Relaxed structures: Fm-3m ScN(100) on Fm-3m BaS(100)

2 cells of ScN(100) on 1 of BaS(100), with [010] along [011]; the film is strained by +0.3% and +0.3% in the plane and +0.1% along its normal. The learned potential PET-MAD placed the film on the substrate, for up to three pairs of terminations. DFT then relaxed up to 6 Å on each side of the interface, with the rest of the substrate held and the rest of the film rigid, and the same atoms of each slab alone.

The interface (6 Ba, 20 N, 6 S and 20 Sc atoms), relaxed in r2SCAN+rVV10:
52
Lattice="4.517 0 0 0 4.517 0 0 0 53.76" pbc="T T F"
S 0.002 0.002 7.402
Ba 2.262 2.259 7.396
Ba 0.004 0.004 10.536
S 2.26 2.264 10.527
S 0 0 13.744
Ba 2.259 2.259 13.744
Ba 0 0 16.938
S 2.259 2.259 16.938
Ba 2.256 2.256 20.134
S 4.514 4.515 20.139
S 2.257 2.256 23.244
Ba 4.513 4.513 23.258
Sc 2.262 2.259 26.158
N 2.262 0.001 26.295
N 0.002 2.26 26.295
Sc 0.004 0.001 26.436
N 0.003 0.001 28.508
Sc 2.262 0 28.505
Sc 0.003 2.259 28.505
N 2.262 2.26 28.509
N 2.262 0.001 30.747
N 0.003 2.26 30.747
Sc 2.262 2.259 30.731
Sc 0.003 0.001 30.763
N 0.003 0.001 32.983
Sc 2.262 0.001 32.983
Sc 0.003 2.259 32.983
N 2.262 2.259 32.983
Sc 0.003 0.001 35.237
N 2.262 0.001 35.237
N 0.003 2.259 35.237
Sc 2.262 2.259 35.237
N 0.003 0.001 37.491
Sc 2.262 0.001 37.491
Sc 0.003 2.259 37.491
N 2.262 2.259 37.491
Sc 0.003 0.001 39.746
N 2.262 0.001 39.746
N 0.003 2.259 39.746
Sc 2.262 2.259 39.746
N 0.003 0.001 42
Sc 2.262 0.001 42
Sc 0.003 2.259 42
N 2.262 2.259 42
Sc 0.006 0.001 44.216
N 2.261 0 44.232
N 0.002 2.259 44.232
Sc 2.265 2.26 44.216
N 0.004 0 46.414
Sc 0.004 2.257 46.386
N 2.262 2.259 46.414
Sc 2.262 4.516 46.386

The strained slab of Fm-3m ScN(100) alone (20 N and 20 Sc atoms), relaxed in r2SCAN+rVV10:
40
Lattice="4.517 0 0 0 4.517 0 0 0 33.6" pbc="T T F"
Sc 0.003 0 6.749
N 2.261 0.001 6.742
N 0.002 2.26 6.742
Sc 2.261 2.258 6.749
N 0.003 0.001 8.918
Sc 2.261 0 8.925
Sc 0.003 2.259 8.925
N 2.261 2.259 8.918
Sc 0.002 0 11.166
N 2.261 0.001 11.166
N 0.003 2.259 11.166
Sc 2.261 2.259 11.166
N 0.003 0 13.399
Sc 2.261 0 13.399
Sc 0.003 2.259 13.399
N 2.261 2.259 13.399
Sc 0.003 0 15.653
N 2.261 0 15.653
N 0.003 2.259 15.653
Sc 2.261 2.259 15.653
N 0.003 0 17.907
Sc 2.261 0 17.907
Sc 0.003 2.259 17.907
N 2.261 2.259 17.907
Sc 0.003 0 20.162
N 2.261 0 20.162
N 0.003 2.259 20.162
Sc 2.261 2.259 20.162
N 0.003 0 22.416
Sc 2.261 0 22.416
Sc 0.003 2.259 22.416
N 2.261 2.259 22.416
Sc 0.006 0.001 24.632
N 2.26 0 24.648
N 0.001 2.258 24.648
Sc 2.264 2.259 24.632
N 0.003 0 26.83
Sc 0.003 2.257 26.802
N 2.262 2.258 26.83
Sc 2.262 4.516 26.802
